Relaxed structures from a DFT study of the aqueous cleavage of the Si-Si bond of Si(SiH3)F2-SiH3 (a cluster model of silicon) by water (helped by ethylenediamine); 3 further explicit waters

They can include metastable forms and fragments. Learned potentials proposed many of the starting structures.

The reactants' complex (2 C, 2 F, 22 H, 2 N, 4 O and 3 Si atoms, singlet), relaxed in B3LYP-D4 in a continuum of water:
35
pbc="F F F"
F -3.701 0.392 -0.196
Si -2.655 -0.837 0.141
F -1.668 -0.058 1.189
Si -3.943 -2.447 1.269
Si -1.573 -1.307 -1.888
O 0.894 0.475 2.51
N 1.364 1.536 -1.89
C 0.526 2.207 -0.882
C 1.36 3.039 0.083
N 2.25 2.215 0.916
O -0.959 -2.715 0.778
O 2.779 -0.661 -1.101
O 1.552 -1.798 1.093
H -3.507 -2.543 2.685
H -5.382 -2.074 1.236
H -3.781 -3.766 0.608
H -2.058 -0.401 -2.965
H -0.107 -1.146 -1.752
H -1.885 -2.707 -2.274
H -0.024 0.492 2.196
H 1.385 1.135 1.916
H 0.771 1.093 -2.595
H 1.921 2.23 -2.396
H -0.029 1.436 -0.325
H -0.22 2.876 -1.349
H 1.922 3.799 -0.494
H 0.676 3.585 0.751
H 2.917 1.707 0.331
H 2.811 2.817 1.523
H -0.013 -2.403 0.84
H -0.926 -3.559 0.304
H 2.294 0.188 -1.368
H 3.668 -0.375 -0.845
H 1.363 -1.011 1.662
H 1.98 -1.413 0.289

The products' complex (2 C, 2 F, 22 H, 2 N, 4 O and 3 Si atoms, singlet), relaxed in B3LYP-D4 in a continuum of water:
35
pbc="F F F"
F 3.706 -1.33 1.984
Si 2.442 -1.035 0.837
F 1.145 -0.689 -0.306
Si 3.983 -1.363 -0.907
Si -0.95 -2.333 -1.899
O 2.174 0.511 1.474
N -0.403 1.518 1.281
C -1.346 0.396 1.553
C -2.804 0.797 1.39
N -3.16 1.043 -0.016
O 1.025 1.339 -2.156
O 1.562 -2.308 1.487
O -1.338 2.572 -1.304
H 3.413 -1.253 -2.279
H 4.621 -2.709 -0.811
H 5.096 -0.371 -0.824
H -1.4 -0.923 -1.875
H 0.361 -2.451 -2.579
H -1.949 -3.139 -2.649
H 2.728 0.726 2.239
H -4.113 1.406 -0.074
H 0.594 1.195 1.361
H -0.539 2.282 1.955
H -1.159 0.057 2.58
H -1.08 -0.42 0.868
H -3.415 -0.004 1.841
H -3 1.716 1.967
H -3.16 0.16 -0.534
H -2.107 2.067 -0.877
H -0.864 -2.866 -0.518
H 1.098 0.611 -1.508
H 0.708 -2.446 1.053
H -0.541 1.921 0.335
H 0.204 1.807 -1.895
H -1.534 3.515 -1.195

An intermediate (2 C, 2 F, 22 H, 2 N, 4 O and 3 Si atoms, singlet), relaxed in B3LYP-D4 in a continuum of water:
35
pbc="F F F"
F -0.06 3.017 0.765
Si 0.92 1.554 0.524
F 1.948 0.06 0.327
Si 2.907 2.785 0.235
Si 0.276 0.767 2.656
O 0.014 1.155 -0.827
N 0.563 -0.903 -2.514
C -0.104 -2.19 -2.274
C 0.546 -2.98 -1.15
N 0.474 -2.276 0.162
O -2.742 3.046 1.251
O -2.164 -1.622 0.857
O -2.632 0.745 -0.374
H 3.876 2.488 1.331
H 3.587 2.403 -1.038
H 2.735 4.266 0.208
H -1.103 1.169 3.057
H 0.359 -0.715 2.797
H 1.192 1.333 3.692
H 0.303 0.36 -1.382
H 0.828 -2.879 0.913
H 1.553 -1.053 -2.727
H 0.162 -0.464 -3.346
H -0.095 -2.842 -3.165
H -1.16 -1.994 -2.027
H 0.036 -3.945 -1.036
H 1.607 -3.172 -1.366
H -0.516 -2.021 0.409
H 1.053 -1.411 0.176
H -1.768 3.092 1.131
H -2.862 2.834 2.189
H -2.794 -2.262 0.493
H -2.403 -0.754 0.433
H -1.685 0.917 -0.609
H -2.847 1.49 0.229

An intermediate (2 C, 2 F, 22 H, 2 N, 4 O and 3 Si atoms, singlet), relaxed in B3LYP-D4 in a continuum of water:
35
pbc="F F F"
F 1.936 0.245 -2.45
Si 1.067 1.204 -1.256
F 0.339 2.492 -0.024
Si 2.942 1.363 0.17
Si 0.518 2.871 -2.83
O -0.05 0.077 -0.873
N -1.732 0.203 1.136
C -1.657 -1.132 1.785
C -0.222 -1.564 2.043
N 0.485 -1.927 0.787
O -0.354 2.325 2.498
O -0.957 -3.795 -0.813
O -1.076 -1.668 -2.506
H 3.501 2.747 0.223
H 2.569 1.023 1.578
H 4.096 0.474 -0.169
H 0.705 2.488 -4.263
H -0.904 3.313 -2.704
H 1.343 4.102 -2.634
H -1.107 0.245 0.244
H 1.47 -2.15 0.968
H -2.698 0.432 0.881
H -1.385 0.952 1.77
H -2.173 -1.857 1.14
H -2.191 -1.085 2.743
H -0.225 -2.44 2.704
H 0.348 -0.762 2.534
H 0.043 -2.75 0.321
H 0.429 -1.123 0.074
H -0.034 2.478 1.572
H -0.857 3.119 2.728
H -0.475 -4.51 -1.254
H -1.046 -3.079 -1.497
H -1.973 -1.366 -2.714
H -0.678 -0.946 -1.915

An intermediate (2 C, 2 F, 22 H, 2 N, 4 O and 3 Si atoms, singlet), relaxed in B3LYP-D4 in a continuum of water:
35
pbc="F F F"
F -2.749 -2.952 0.776
Si -1.583 -1.861 1.118
F -0.462 -2.827 1.808
Si -2.417 -0.375 2.721
Si 1.635 0.428 3.476
O -1.026 -1.17 -0.185
N -1.186 1.418 -1.017
C -0.063 2.124 -0.34
C 1.278 1.463 -0.612
N 1.424 0.15 0.063
O -0.487 0.689 -3.675
O 0.081 -1.75 -2.517
O 2.762 -1.633 -1.807
H -2.463 -0.975 4.079
H -1.571 0.844 2.745
H -3.798 0.02 2.332
H 2.806 0.264 4.449
H 1.023 1.657 4.151
H 0.716 -0.6 4.14
H -1.022 1.326 -2.046
H 0.559 -0.433 -0.028
H -2.072 1.915 -0.873
H -1.295 0.431 -0.652
H -0.284 2.154 0.736
H -0.034 3.154 -0.719
H 1.427 1.316 -1.691
H 2.076 2.123 -0.244
H 1.606 0.261 1.11
H 2.186 -0.399 -0.372
H -1.197 0.602 -4.329
H -0.3 -0.233 -3.371
H -0.393 -1.645 -1.641
H -0.267 -2.562 -2.916
H 3.25 -1.197 -2.522
H 1.84 -1.726 -2.147
